Relaxed structures: amorphous SiO2/HfO2 with an oxide layer of 50% Mg and 50% Pm

Each slab has the added oxide between SiO2 below and HfO2 above. Learned potentials melted, quenched and relaxed it. DFT then relaxed only its middle, for up to 12 steps.

A slab (Hf24Mg4O106Pm4Si24), relaxed in r2SCAN:
162
Lattice="10.5 0 0 0 10.5 0 0 0 29" pbc="T T F"
O 4.016 4.548 5.397
O 1.372 5.433 5.516
O 9.2 5.596 5.469
O 5.059 8.904 5.477
O 6.581 5.103 5.603
O 3.246 7.139 5.576
O 7.426 7.683 5.642
O 7.062 10.428 5.715
O 5.934 2.507 5.761
O 8.515 2.015 5.864
O 2.529 9.743 5.855
O 0.161 3.307 6.037
Si 2.9 5.617 5.984
Si 5.436 4.038 6.068
Si 7.759 6.128 6.051
Si 3.629 8.592 6.148
Si 6.535 8.962 6.144
O 0.315 0.647 6.167
Si 0.003 4.905 6.19
Si 7.073 1.446 6.294
Si 9.963 1.967 6.566
Si 1.467 10.311 6.94
O 2.956 5.472 7.609
O 5.168 4.098 7.683
O 7.894 6.068 7.662
O 0.84 8.974 7.658
O 10.377 5.223 7.789
O 3.792 8.636 7.784
O 6.391 8.9 7.783
O 7.075 1.338 7.913
O 2.117 0.875 8.013
O 5.305 6.587 8.143
O 9.82 1.981 8.186
Si 4.356 5.309 8.408
O 4.625 1.343 8.492
Si 5.158 8.145 8.525
Si 9.157 5.873 8.642
Si 10.44 8.778 9.03
O 9.666 7.348 9.14
Si 3.148 1.286 9.179
Si 6.11 1.442 9.156
O 9.42 10.073 9.171
Si 9.748 1.137 9.56
O 2.869 2.748 9.815
O 8.636 4.765 9.769
O 6.428 2.89 9.851
O 4.153 5.06 9.961
O 5.02 8.672 10.044
O 6.494 0.276 10.208
O 0.969 8.898 10.279
O 2.968 0.195 10.381
O 8.825 2.126 10.449
Si 7.861 3.458 10.447
O 0.549 1.015 10.551
Si 3.364 3.921 10.832
Si 1.519 10.249 10.983
Si 5.748 9.66 11.173
O 2.145 4.674 11.554
O 4.345 3.507 12.048
O 7.534 3.697 11.977
O 6.592 8.511 11.977
O 5.121 0.187 12.291
Mg 5.81 2.298 12.484
O 1.506 10.056 12.559
Pm 0.365 3.781 12.76
O 4.21 7.859 13.136
Si 5.841 7.774 13.276
Pm 3.703 5.496 13.408
O 6.114 6.181 13.407
O 9.976 5.727 13.461
Pm 7.815 4.725 14.013
Mg 4.437 9.842 13.996
O 0.888 7.966 14.138
Si 1.158 9.597 14.105
O 1.821 4.385 14.217
O 6.346 2.85 14.284
O 9.502 2.933 14.38
O 6.161 8.799 14.504
Si 10.371 6.788 14.652
O 10.385 10.4 14.668
O 2.585 9.952 14.846
O 8.934 7.342 15.176
O 4.848 0.984 15.394
O 4.054 4.229 15.393
Si 6.222 1.912 15.602
O 7.607 1.038 15.714
O 1.403 1.878 15.781
Hf 9.813 1.604 15.851
O 0.458 5.982 15.991
Pm 7.808 9.213 16.043
Hf 2.223 3.72 16.065
O 7.241 5.324 16.098
Hf 3.093 0.649 16.493
O 4.484 6.812 16.453
Hf 5.393 5.079 16.665
Mg 8.807 6.157 16.846
O 6.102 2.873 16.945
O 9.552 10.472 17.241
O 9.855 3.056 17.349
O 1.928 8.457 17.267
O 3.233 2.378 17.558
O 2.333 4.768 17.702
O 6.364 8.604 17.688
O 4.112 10.084 17.686
O 9.806 7.675 17.782
Hf 1.408 6.527 17.867
Hf 4.158 8.124 17.927
Hf 0.456 9.45 18.211
O 1.722 0.462 18.395
O 5.319 4.83 18.59
O 8.525 5.49 18.681
O 6.238 0.975 19.007
Hf 6.152 2.916 19.021
O 3.056 6.807 18.96
Hf 9.712 3.866 19.118
O 0.414 5.604 19.334
Hf 2.578 1.881 19.442
Hf 6.36 9.584 19.448
Mg 3.524 5.005 19.514
Hf 9.413 7.022 19.659
O 1.02 2.961 19.86
O 4.265 2.971 19.946
O 7.977 3.118 19.85
O 0.588 8.324 19.865
O 4.718 8.602 19.873
O 7.992 8.447 19.965
O 2.691 4.613 21.575
O 6.193 4.614 21.574
O 9.692 4.613 21.574
O 2.69 9.866 21.587
O 6.193 9.864 21.584
O 9.69 9.865 21.589
O 2.692 2.084 21.774
O 6.189 2.086 21.775
O 9.69 2.086 21.776
O 2.691 7.339 21.779
O 6.19 7.338 21.778
O 9.691 7.338 21.779
Hf 0.941 3.2 22.056
Hf 4.441 3.199 22.058
Hf 7.939 3.2 22.057
Hf 0.941 8.453 22.071
Hf 4.442 8.451 22.069
Hf 7.941 8.452 22.07
Hf 2.691 0.616 23.169
Hf 6.19 0.614 23.168
Hf 9.689 0.618 23.17
Hf 2.69 5.861 23.161
Hf 6.19 5.861 23.161
Hf 9.69 5.86 23.161
O 0.94 4.565 23.531
O 4.442 4.565 23.531
O 7.943 4.566 23.531
O 0.942 9.819 23.546
O 4.445 9.817 23.543
O 7.939 9.819 23.545
O 0.941 1.761 23.586
O 4.439 1.759 23.589
O 7.939 1.761 23.587
O 0.941 7.005 23.59
O 4.439 7.005 23.591
O 7.939 7.006 23.59

A slab (Hf24Mg4O106Pm4Si24), relaxed in r2SCAN:
162
Lattice="10.5 0 0 0 10.5 0 0 0 29" pbc="T T F"
O 6.726 3.791 5.298
O 4.233 2.712 5.368
O 1.91 1.123 5.758
O 9.252 4.657 5.795
Si 5.255 3.833 5.984
O 4.84 5.424 5.962
O 0.233 6.815 6.112
O 0.331 9.541 6.133
Si 3.357 1.663 6.285
Si 7.985 3.82 6.326
O 4.16 0.255 6.512
O 8.288 2.269 6.645
O 8.543 8.26 6.587
Si 10.364 5.351 6.75
Si 10.164 8.204 6.747
Si 1.011 0.326 6.859
O 1.026 4.237 6.893
O 6.202 9.382 6.986
O 4.175 7.852 7.118
Si 4.406 6.244 7.328
Si 4.647 9.438 7.365
O 10.489 1.35 7.565
O 2.946 2.609 7.566
O 5.408 3.419 7.58
Si 7.622 9.087 7.64
O 7.623 4.59 7.717
O 3.037 5.492 7.719
Si 8.918 1.454 7.883
Si 2.288 4.052 7.894
O 8.337 10.475 7.977
O 1.908 10.267 8.084
O 9.9 5.67 8.282
O 10.433 8.205 8.361
O 5.475 5.844 8.537
Si 6.268 4.406 8.57
O 4.267 9.809 8.907
O 7.386 8.302 9.025
O 8.599 2.178 9.281
Si 10.288 6.881 9.288
O 1.922 3.822 9.452
Si 2.854 10.432 9.468
O 3.241 1.51 10.031
O 6.571 4.11 10.127
O 1.038 6.75 10.263
O 9.003 6.886 10.344
Si 2.982 3.102 10.433
Si 7.526 7.514 10.412
O 4.186 4.194 10.567
O 8.912 0.067 10.843
Si 9.006 1.695 10.755
O 2.455 9.709 10.846
O 0.049 2.131 10.928
O 6.318 6.504 10.938
Si 5.565 4.94 11.137
O 7.502 8.538 11.704
O 7.999 2.299 11.857
O 2.372 2.984 11.943
Pm 1.253 7.699 12.213
Si 8.606 9.673 12.159
Si 0.869 2.353 12.311
Pm 3.54 0.409 12.698
O 5.62 1.257 12.661
O 5.322 5.083 12.71
O 9.964 9.042 12.75
O 1.203 0.915 12.961
Mg 6.278 7.145 12.975
O 4.723 8.426 13.05
Si 7.122 1.579 13.057
O 0.054 3.354 13.213
O 7.997 0.16 13.307
Mg 3.784 4.553 13.994
O 0.219 6.59 13.997
O 2.955 6.607 13.984
O 7.898 6.775 13.956
O 2.379 9.152 13.99
Si 3.647 8.082 14.193
O 7.331 2.548 14.349
O 3.561 2.231 14.57
Si 9.265 6.715 14.733
Pm 0.247 10.205 14.714
Pm 9.538 3.118 15.085
O 2.045 4.259 15.281
Mg 1.569 6.118 15.437
O 1.032 1.741 15.5
Si 2.341 2.672 15.541
O 4.845 4.65 15.632
O 9.54 8.119 15.645
O 4.296 8.293 15.645
Mg 6.295 3.361 15.735
O 9.286 5.386 15.785
O 9.113 0.967 15.903
O 7.796 3.639 17.141
O 2.761 2.633 17.192
O 2.957 6.526 17.222
Hf 4.254 4.919 17.45
O 0.428 6.437 17.439
O 0.418 9.935 17.392
O 5.353 2.857 17.478
O 3.037 10.045 17.475
O 5.528 10.113 17.544
O 10.383 3.039 17.637
O 5.487 6.543 17.573
Hf 9.747 8.19 17.622
Hf 4.283 8.303 17.58
Hf 9.526 1.001 17.764
Hf 4.163 1.207 17.909
Hf 9.336 4.902 17.863
O 8.364 6.821 18.094
O 8.462 9.623 18.215
O 7.938 1.437 18.948
Hf 6.809 3.106 18.931
O 2.739 4.615 18.94
Hf 1.497 2.985 18.969
Hf 1.738 6.439 18.988
Hf 1.716 9.951 19.03
Hf 6.729 6.387 19.109
Hf 6.775 10.163 19.068
O 2.891 8.185 19.18
O 2.785 1.295 19.35
O 5.439 4.739 19.398
O 8.004 4.711 19.407
O 0.305 1.164 19.467
O 5.478 1.291 19.533
O 0.271 4.795 19.494
O 0.326 8.226 19.457
O 5.813 8.286 19.458
O 1.446 3.008 21.157
O 6.695 3.011 21.156
O 1.443 6.499 21.158
O 6.694 6.501 21.158
O 1.441 9.999 21.154
O 6.691 10.004 21.152
O 9.415 10.003 21.344
O 4.168 3.001 21.356
O 9.416 3.002 21.35
O 4.165 6.499 21.357
O 9.416 6.502 21.354
O 4.163 9.997 21.35
Hf 5.277 1.249 21.638
Hf 0.029 1.252 21.636
Hf 0.032 4.752 21.64
Hf 5.282 4.751 21.644
Hf 5.277 8.249 21.64
Hf 0.028 8.251 21.637
Hf 2.693 2.998 22.744
Hf 7.943 3.001 22.74
Hf 2.692 6.496 22.745
Hf 7.943 6.501 22.743
Hf 2.691 9.995 22.741
Hf 7.942 10.001 22.736
O 1.395 1.253 23.11
O 6.646 1.255 23.109
O 1.399 4.751 23.118
O 6.649 4.754 23.119
O 1.395 8.248 23.113
O 6.647 8.256 23.111
O 3.836 1.243 23.163
O 9.088 1.249 23.161
O 3.841 4.747 23.17
O 9.091 4.75 23.164
O 3.836 8.248 23.168
O 9.088 8.255 23.162

A slab (Hf24Mg4O106Pm4Si24), relaxed in r2SCAN:
162
Lattice="10.5 0 0 0 10.5 0 0 0 29" pbc="T T F"
O 2.177 1.953 5.18
O 4.917 3.121 5.442
O 10.025 1.533 5.598
O 7.594 2.522 5.694
O 1.139 9.95 5.699
O 7.888 10.375 5.827
Si 1.027 1.058 5.958
Si 3.613 2.255 5.952
O 4.228 0.771 6.126
Si 8.544 1.323 6.242
O 7.317 7.693 6.224
Si 6.32 3.353 6.279
O 6.665 4.953 6.286
O 0.892 7.412 6.438
O 9.104 5.886 6.559
O 3.289 8.769 6.577
Si 1.653 8.799 6.747
O 0.946 4.78 6.78
Si 7.343 9.203 6.827
Si 7.544 6.204 6.866
Si 0.102 6.146 7.088
Si 4.272 9.977 7.096
O 5.803 9.532 7.218
O 3.107 3.1 7.253
O 1.308 1.248 7.563
O 6.145 2.661 7.757
Si 2.081 4.221 7.788
O 8.712 1.345 7.887
O 3.034 5.487 8.143
O 8.376 9.32 8.107
O 1.35 9.315 8.288
O 7.179 6.339 8.445
O 3.615 0.023 8.481
Si 2.012 0.276 8.675
O 10.498 6.438 8.668
Si 8.544 0.18 9.011
O 1.057 3.923 9.099
Si 5.619 3.237 9.195
O 5.14 4.76 9.197
Si 10.454 5.029 9.589
Si 3.766 5.603 9.641
O 4.469 2.225 9.662
O 8.97 4.361 9.709
O 7.154 0.286 9.845
Si 7.305 6.984 9.928
O 9.789 0.22 10.105
O 3.826 7.125 10.097
O 2.247 0.908 10.166
O 6.4 8.275 10.213
O 6.807 3.121 10.294
O 8.834 7.342 10.283
Si 3.871 1.107 10.602
O 4.696 10.207 10.711
Si 7.775 4.28 10.824
O 3.082 4.674 10.764
Si 6.314 9.786 10.83
O 6.978 5.737 10.966
O 0.175 5.498 11.138
Si 9.925 6.971 11.421
O 0.586 8.059 11.479
Si 10.37 0.482 11.655
Pm 3.02 8.504 11.738
O 10.481 2.085 11.968
O 3.806 1.754 12.104
Pm 1.997 3.437 12.163
O 6.707 9.905 12.338
O 1.222 10.276 12.261
O 8.091 4.051 12.387
O 9.402 10.331 12.833
O 9.21 7.044 12.855
O 4.595 6.504 13.099
Mg 9.491 3.204 13.326
O 3.861 9.909 13.419
O 2.077 7.448 13.529
Hf 0.018 8.633 13.488
Pm 6.655 5.558 13.61
Si 3.937 0.967 13.652
O 2.611 4.817 13.856
Si 3.233 6.324 13.946
O 2.549 1.7 14.222
Pm 7.385 0.281 14.266
O 0.677 3.3 14.322
O 5.248 1.551 14.43
Hf 0.498 1.114 14.613
O 9.039 1.818 14.588
O 8.653 8.99 14.916
O 0.972 9.712 14.946
O 10.476 7.29 15.225
O 7.75 6.529 15.264
O 6.899 4.098 15.479
O 3.445 6.798 15.476
Hf 2.38 3.451 15.596
O 4.2 4.3 15.708
Si 8.944 7.585 15.65
Mg 1.816 8.027 15.707
O 7.173 1.415 16.513
O 0.43 1.661 16.503
Mg 8.917 2.685 16.475
Hf 5.538 2.836 16.453
O 3.622 2.006 16.648
O 1.976 4.627 17.132
Hf 7.304 5.544 17.146
Hf 3.826 5.8 17.196
O 5.574 7.014 17.181
O 9.009 4.53 17.26
O 8.753 7.397 17.253
O 2.187 7.326 17.476
O 5.642 4.437 17.774
O 2.043 10.139 17.832
O 9.155 10.082 17.896
Mg 0.246 5.011 18.045
Hf 3.558 0.91 18.349
Hf 0.329 0.668 18.384
Hf 7.49 0.698 18.398
O 5.546 1.78 18.466
O 9.029 2.071 18.53
O 1.96 2.062 18.741
O 4.131 9.331 18.944
Hf 5.623 7.903 18.971
Hf 9.16 8.209 19.042
O 7.134 9.235 19.042
Hf 2.23 8.365 19.058
O 3.863 6.548 19.215
O 7.281 6.468 19.182
O 0.088 6.553 19.231
O 0.386 9.213 19.427
O 0.291 3.963 19.961
O 3.782 3.906 20.106
O 7.292 3.876 20.14
O 7.317 1.368 20.349
O 0.189 1.381 20.37
O 3.791 1.394 20.358
Hf 5.536 2.923 20.504
Hf 9.036 2.916 20.533
Hf 2.038 2.947 20.576
O 5.518 7.361 20.948
O 2.017 7.362 20.953
O 9.031 7.358 20.952
Hf 7.293 5.825 21.15
Hf 0.288 5.824 21.152
Hf 3.788 5.827 21.15
O 2.037 4.839 21.649
O 5.538 4.841 21.647
O 2.021 9.932 21.63
O 5.527 9.934 21.618
O 9.021 9.928 21.633
O 9.037 4.835 21.657
Hf 0.267 0.531 22.177
Hf 3.768 0.533 22.167
Hf 7.27 0.532 22.179
O 2.027 1.869 22.332
O 5.526 1.868 22.334
O 9.028 1.865 22.35
Hf 2.024 8.264 22.759
Hf 5.525 8.269 22.754
Hf 9.027 8.261 22.76
O 0.278 7.01 22.897
O 3.778 7.014 22.891
O 7.278 7.016 22.888
O 0.273 9.451 23.479
O 3.78 9.455 23.47
O 7.267 9.454 23.479

A slab (Hf24Mg4O106Pm4Si24), relaxed in r2SCAN:
162
Lattice="10.5 0 0 0 10.5 0 0 0 29" pbc="T T F"
O 7.251 0.693 5.397
O 0.292 7.362 5.428
O 4.544 0.043 5.481
O 9.718 9.804 5.513
O 3.735 7.748 5.622
O 1.915 9.595 5.553
O 0.119 4.393 5.846
O 5.562 2.706 5.871
Si 5.759 1.071 6.034
Si 0.486 8.895 5.997
Si 3.477 9.357 6.003
Si 8.717 0.44 6.129
O 9.642 1.796 6.128
O 4.323 5.068 6.128
Si 0.344 5.976 6.324
Si 3.5 6.407 6.584
Si 5.507 4.121 6.743
Si 10.071 3.192 6.84
O 1.92 6.02 6.802
O 6.832 5.11 6.875
O 9.479 6.137 7.254
O 5.866 0.78 7.63
O 8.721 3.647 7.605
O 0.529 8.757 7.632
O 3.595 9.379 7.631
O 8.28 10.356 7.601
Si 8.234 5.179 7.742
O 4.152 6.838 8.011
O 6.113 8.684 8.017
O 0.654 3.058 8.056
O 5.189 3.599 8.251
Si 6.819 10.139 8.284
Si 4.563 8.34 8.435
O 0.574 0.648 8.628
O 2.939 2.163 8.683
Si 1.353 2.01 9.006
Si 0.458 9.596 9.004
O 7.919 5.696 9.207
Si 4.067 3.146 9.314
O 9.587 9.252 9.779
O 3.464 4.546 9.925
O 7.141 10.193 9.879
O 4.485 8.602 10.017
O 1.597 9.187 10.085
O 5.693 5.919 10.52
O 1.09 2.329 10.559
O 4.637 2.34 10.615
Si 7.283 6.201 10.581
Si 8.258 9.295 10.682
O 7.687 7.753 10.844
Si 4.257 5.405 11.069
O 3.497 6.74 11.536
Si 4.239 8.218 11.581
O 7.834 5.217 11.736
Si 1.582 9.248 11.713
Si 1.209 1.844 12.086
O 0.962 0.199 12.195
Si 4.24 2.688 12.155
O 3.132 9.269 12.176
O 8.549 9.879 12.165
O 4.421 4.324 12.301
O 0.756 8.106 12.453
O 2.729 2.191 12.565
O 5.484 8.282 12.55
O 10.498 2.303 13.013
O 10.298 4.972 12.995
Si 8.699 5.302 13.094
O 5.241 2.062 13.23
Mg 9.759 0.473 13.491
O 8.764 6.852 13.575
Pm 7.293 8.723 13.733
Hf 0.574 6.667 13.845
O 8.095 4.17 14.118
Mg 6.214 3.551 14.176
O 2.371 5.932 14.153
O 8.204 0.547 14.703
O 5.395 5.117 15.038
Pm 4.546 0.811 15.097
Pm 10.116 3.381 15.051
O 0.304 1.012 15.252
O 3.439 3.126 15.496
O 0.625 8.009 15.463
O 5.882 9.57 15.542
Hf 3.503 5.263 15.553
O 10.333 5.571 15.581
O 6.36 2.191 15.668
O 8.219 8.135 15.753
O 2.526 10.25 15.932
Si 7.7 1.343 16.003
Si 1.167 0.529 16.474
Mg 6.403 5.23 16.682
Hf 9.582 7.057 16.661
O 8.738 2.345 16.81
O 3.477 6.99 16.761
Hf 2.09 8.411 16.819
O 2.074 4.705 17.136
Hf 6.955 8.85 17.133
O 5.991 7.079 17.2
O 7.426 0.401 17.376
O 1.53 1.847 17.419
Hf 3.412 2.977 17.436
O 8.266 5.601 17.369
O 4.373 1.195 17.566
O 0.65 9.915 17.578
O 4.788 4.436 17.718
O 0.829 7.217 18.008
O 8.664 8.282 18.263
O 3.248 8.925 18.543
Hf 4.6 7.315 18.575
Hf 7.985 1.731 18.873
Hf 1.326 5.292 18.91
O 5.737 8.981 18.871
O 10.496 3.768 19.036
O 7.428 3.555 19.071
Hf 4.485 0.054 19.203
Hf 8.064 5.381 19.315
Hf 1.07 2.159 19.386
O 2.636 3.549 19.366
Pm 10.37 8.831 19.482
Mg 4.471 4.557 19.628
O 9.796 1.062 19.72
O 3.084 6.18 19.69
O 6.283 1.062 19.784
O 6.179 6.111 19.754
O 2.744 0.952 19.867
O 9.871 6.275 19.851
O 1.074 4.882 21.458
O 4.573 4.88 21.456
O 8.071 4.882 21.459
O 1.075 10.133 21.455
O 4.572 10.129 21.457
O 8.071 10.132 21.454
O 8.072 2.158 21.65
O 1.072 7.407 21.649
O 8.072 7.407 21.65
O 1.074 2.159 21.651
O 4.572 2.156 21.651
O 4.572 7.404 21.651
Hf 2.822 1.042 21.942
Hf 6.322 1.042 21.941
Hf 9.822 1.044 21.938
Hf 2.821 6.291 21.939
Hf 6.321 6.291 21.942
Hf 9.821 6.293 21.942
Hf 1.074 3.627 23.042
Hf 4.573 3.626 23.04
Hf 8.073 3.627 23.041
Hf 1.073 8.877 23.038
Hf 4.573 8.875 23.04
Hf 8.073 8.877 23.038
O 2.823 4.918 23.413
O 6.32 4.918 23.414
O 9.822 4.921 23.414
O 2.822 10.168 23.414
O 6.323 10.168 23.413
O 9.822 10.17 23.407
O 2.823 2.477 23.468
O 6.323 2.477 23.467
O 9.822 2.479 23.466
O 2.821 7.727 23.464
O 6.323 7.727 23.466
O 9.822 7.73 23.465

A slab (Hf24Mg4O106Pm4Si24), relaxed in r2SCAN:
162
Lattice="10.5 0 0 0 10.5 0 0 0 29" pbc="T T F"
O 6.674 5.241 5.407
O 9.338 4.465 5.548
O 8.583 6.984 5.637
O 5.724 2.921 5.652
O 5.652 0.36 5.781
O 0.932 2.723 5.924
O 3.814 4.537 5.862
O 0.122 8.522 5.879
O 7.84 9.416 5.875
Si 8.158 5.497 6.037
O 5.369 8.294 6.027
O 1.144 0.239 6.122
Si 5.435 4.437 6.106
O 3.397 1.702 6.215
O 3.029 6.829 6.244
Si 9.041 8.372 6.293
Si 5.002 1.686 6.397
Si 6.322 9.556 6.441
Si 0.051 3.935 6.502
Si 1.845 1.586 6.624
O 1.177 5.092 6.724
Si 1.333 9.261 6.726
Si 2.759 5.348 6.825
O 2.973 9.179 6.769
Si 4.019 7.942 6.859
O 5.596 4.886 7.668
O 8.157 5.403 7.664
O 5.412 1.902 7.943
O 9.838 3.473 7.896
O 8.956 8.503 7.915
O 6.14 9.698 8.059
O 1.737 1.59 8.244
O 4.577 7.365 8.296
O 0.969 8.95 8.282
O 3.217 5.222 8.408
Si 8.679 4.283 8.715
Si 4.744 5.787 8.721
Si 9.995 9.21 8.927
O 9.903 0.354 8.977
O 7.448 3.324 9.173
Si 6.213 2.297 9.288
Si 0.778 1.111 9.48
Si 5.874 10.026 9.596
O 4.265 10.225 9.684
O 6.664 0.912 9.969
O 9.237 4.925 10.059
O 1.673 0.034 10.305
O 5.164 5.674 10.29
O 5.27 3.078 10.374
O 9.704 8.804 10.443
O 0.42 2.293 10.534
O 6.396 8.914 10.603
Si 3.159 10.312 10.863
Si 5.58 4.35 11.304
O 3.205 8.759 11.512
Si 8.749 4.728 11.586
O 7.106 4.819 11.647
O 3.538 0.945 11.895
Pm 5.592 7.452 11.886
Mg 9.265 9.84 12.003
Si 0.066 2.336 12.145
O 9.224 3.332 12.235
O 9.305 6.018 12.329
O 1.171 7.246 12.617
O 10.252 0.878 12.746
O 4.76 4.357 12.656
Si 2.548 8.044 12.842
O 1.21 3.139 12.998
Si 10.256 6.843 13.334
O 3.816 7.162 13.323
Pm 3.469 2.486 13.416
O 7.499 9.931 13.366
O 9.412 8.275 13.502
O 6.798 7.408 13.838
O 2.228 9.23 13.931
Si 7.903 8.571 14.143
O 4.466 0.172 14.338
Mg 6.369 0.534 14.563
O 10.419 6.028 14.68
Si 3.375 9.724 14.988
Pm 0.647 3.953 15.183
Pm 5.016 6.389 15.245
O 2.078 2.011 15.256
Mg 0.644 0.622 15.403
O 4.607 2.508 15.449
O 9.935 2.095 15.73
O 3.149 5.289 15.702
O 8.058 8.849 15.725
O 7.3 1.656 15.803
O 4.13 8.507 15.752
Mg 6.176 3.194 16.271
O 2.398 10.218 16.264
O 6.899 5.045 16.448
Hf 3.234 2.015 16.854
Hf 8.664 1.733 17.201
O 10.081 0.005 17.291
O 1.663 3.803 17.284
O 9.792 7.072 17.506
O 4.421 0.321 17.588
O 9.367 3.786 17.609
O 4.59 6.92 17.555
O 2.072 7.222 17.62
Hf 8.719 8.885 17.605
O 4.331 3.677 17.664
Hf 3.016 5.356 17.688
Hf 3.394 8.807 17.709
Hf 8.332 5.568 17.8
O 7.347 7.518 18.164
O 7.549 10.427 18.216
O 6.819 2.402 18.262
O 1.77 1.742 18.626
Hf 5.767 0.401 19.008
Hf 0.459 3.634 18.962
Hf 0.604 0.226 19.11
Hf 0.615 7.134 19.063
O 1.905 9.195 19.075
Hf 5.613 3.682 19.182
O 6.952 5.247 19.242
Hf 5.755 6.967 19.161
O 1.644 5.334 19.274
O 4.826 8.919 19.374
O 9.768 1.883 19.497
O 9.777 8.888 19.511
O 4.393 5.42 19.599
O 9.689 5.474 19.556
O 4.637 1.935 19.685
O 0.43 0.17 21.224
O 5.679 0.162 21.22
O 0.424 3.679 21.221
O 5.673 3.665 21.215
O 0.432 7.184 21.232
O 5.68 7.16 21.223
O 3.149 0.168 21.416
O 8.399 0.169 21.42
O 3.143 3.668 21.408
O 8.396 3.674 21.415
O 3.15 7.171 21.419
O 8.402 7.173 21.427
Hf 4.26 1.919 21.697
Hf 9.509 1.923 21.701
Hf 4.264 5.417 21.698
Hf 9.514 5.423 21.711
Hf 4.265 8.919 21.703
Hf 9.518 8.923 21.715
Hf 1.676 0.172 22.809
Hf 6.925 0.166 22.808
Hf 1.676 3.672 22.804
Hf 6.921 3.667 22.803
Hf 1.681 7.173 22.814
Hf 6.927 7.166 22.811
O 0.375 1.931 23.175
O 2.819 1.922 23.227
O 5.624 1.918 23.174
O 8.066 1.919 23.226
O 0.383 5.427 23.184
O 2.826 5.417 23.226
O 5.628 5.411 23.177
O 8.071 5.416 23.235
O 0.381 8.931 23.195
O 2.825 8.923 23.232
O 5.63 8.915 23.181
O 8.071 8.92 23.238

A slab (Hf24Mg4O106Pm4Si24), relaxed in r2SCAN:
162
Lattice="10.5 0 0 0 10.5 0 0 0 29" pbc="T T F"
O 9.456 5.36 5.418
O 6.75 5.894 5.44
O 4.896 7.964 5.414
O 4.37 0.25 5.715
O 0.571 7.324 5.715
O 1.628 4.806 5.801
O 2.514 9.02 5.816
O 4.18 5.397 5.872
Si 5.356 6.507 6.033
Si 4.083 9.208 6.138
O 6.089 2.103 6.181
O 3.513 2.834 6.159
Si 8.049 5.33 6.245
Si 0.357 5.767 6.154
O 0.042 10.028 6.168
Si 1.043 8.726 6.375
Si 4.574 1.642 6.532
Si 3.06 4.377 6.473
O 7.927 3.803 6.753
O 8.487 1.21 6.95
Si 7.349 2.369 7.162
Si 9.803 0.37 7.372
O 8.207 6.273 7.565
O 5.62 6.753 7.616
O 4.476 9.098 7.719
O 0.142 5.611 7.774
O 1.114 8.47 7.967
O 4.504 1.344 8.137
O 0.369 1.413 8.077
O 2.906 4.525 8.096
O 9.441 9.755 8.501
Si 4.758 7.742 8.553
O 6.78 2.412 8.698
Si 9.351 6.058 8.679
O 3.315 7.041 8.72
Si 0.017 8.71 9.125
Si 5.507 1.678 9.339
Si 2.991 5.577 9.283
O 9.587 7.444 9.424
Si 0.388 1.683 9.738
O 6.034 0.268 9.928
O 9.015 5.075 9.904
O 5.401 8.116 10.02
O 0.234 3.243 10.057
O 1.636 5.589 10.12
O 4.284 5.149 10.238
O 1.742 1.088 10.426
O 9.606 1.047 10.526
O 4.76 2.522 10.48
O 0.769 8.971 10.51
Si 5.243 9.629 10.708
O 3.665 9.862 10.793
Si 9.73 4.117 11.016
Si 4.267 3.83 11.291
Si 2.573 0.315 11.586
Si 1.819 5.254 11.717
O 2.723 3.844 11.8
O 8.577 3.438 11.868
Si 9.348 0.871 12.13
Si 0.442 8.876 12.119
O 5.966 9.421 12.137
O 0.301 4.769 12.159
O 2.692 6.438 12.296
Pm 4.959 6.718 12.309
O 5.324 4.253 12.418
O 9.586 9.775 12.354
O 7.705 0.956 12.496
O 1.736 9.796 12.622
O 3.364 1.194 12.656
O 0.018 7.543 12.834
O 10.284 1.708 13.115
Si 6.739 10.351 13.274
O 6.926 6.647 13.448
Pm 7.081 3.062 13.52
Mg 8.725 7.773 13.574
O 4.263 8.338 13.953
O 7.627 9.379 14.145
O 5.736 0.768 14.153
Pm 3.557 0.104 14.546
O 8.534 4.604 14.531
O 3.722 5.699 14.544
Pm 10.438 3.382 14.586
Si 3.911 7.238 15.082
Hf 7.245 5.887 15.246
O 5.881 4.076 15.321
O 8.783 2.196 15.54
O 2.807 2.44 15.495
O 8.606 7.357 15.593
Hf 3.998 4.1 15.746
O 2.544 7.762 15.777
O 5.333 7.04 15.95
Mg 7.795 9.192 15.992
O 0.7 3.44 16.932
O 7.424 0.313 17.209
O 3.759 0.39 17.175
O 3.468 5.458 17.247
O 0.313 0.839 17.407
Hf 8.8 1.849 17.431
O 7.306 5.698 17.405
O 0.302 6.165 17.427
Hf 2.092 1.979 17.52
O 7.165 8.275 17.54
Mg 5.554 1.563 17.644
Mg 8.987 7.039 17.636
Hf 2.067 7.112 17.595
O 4.169 3.038 17.674
O 7.001 2.822 17.99
Hf 5.66 7.115 18.004
O 3.897 8.009 17.973
O 9.3 8.759 18.617
Hf 0.345 4.603 18.731
O 1.702 8.738 18.656
O 9.274 3.369 18.774
Hf 3.835 9.775 18.929
Hf 3.641 4.462 19.015
Hf 7.522 4.466 18.96
Hf 7.358 9.708 18.977
Hf 0.245 10.05 18.976
O 1.989 3.307 19.102
O 5.542 0.567 19.347
O 2.183 0.662 19.364
O 8.961 0.67 19.43
O 5.536 5.497 19.353
O 9.084 5.818 19.412
O 2.127 5.879 19.392
O 5.682 8.548 19.472
O 0.325 4.682 21.065
O 3.832 4.682 21.067
O 7.325 4.679 21.069
O 0.325 9.931 21.065
O 3.835 9.931 21.066
O 7.325 9.93 21.069
O 0.324 1.955 21.258
O 3.827 1.956 21.259
O 7.324 1.954 21.265
O 0.327 7.206 21.257
O 3.829 7.206 21.261
O 7.327 7.205 21.263
Hf 2.076 0.842 21.549
Hf 2.077 6.092 21.549
Hf 5.575 0.839 21.554
Hf 9.074 0.84 21.552
Hf 5.578 6.089 21.553
Hf 9.075 6.091 21.551
Hf 0.326 3.426 22.647
Hf 3.827 3.426 22.649
Hf 0.328 8.676 22.647
Hf 3.83 8.676 22.65
Hf 7.325 3.425 22.652
Hf 7.328 8.675 22.652
O 2.075 4.718 23.019
O 5.576 4.716 23.026
O 9.075 4.718 23.023
O 2.078 9.969 23.017
O 5.577 9.966 23.028
O 9.076 9.968 23.024
O 2.074 2.278 23.073
O 5.573 2.275 23.079
O 9.077 2.277 23.076
O 2.077 7.528 23.074
O 5.578 7.525 23.078
O 9.079 7.527 23.075
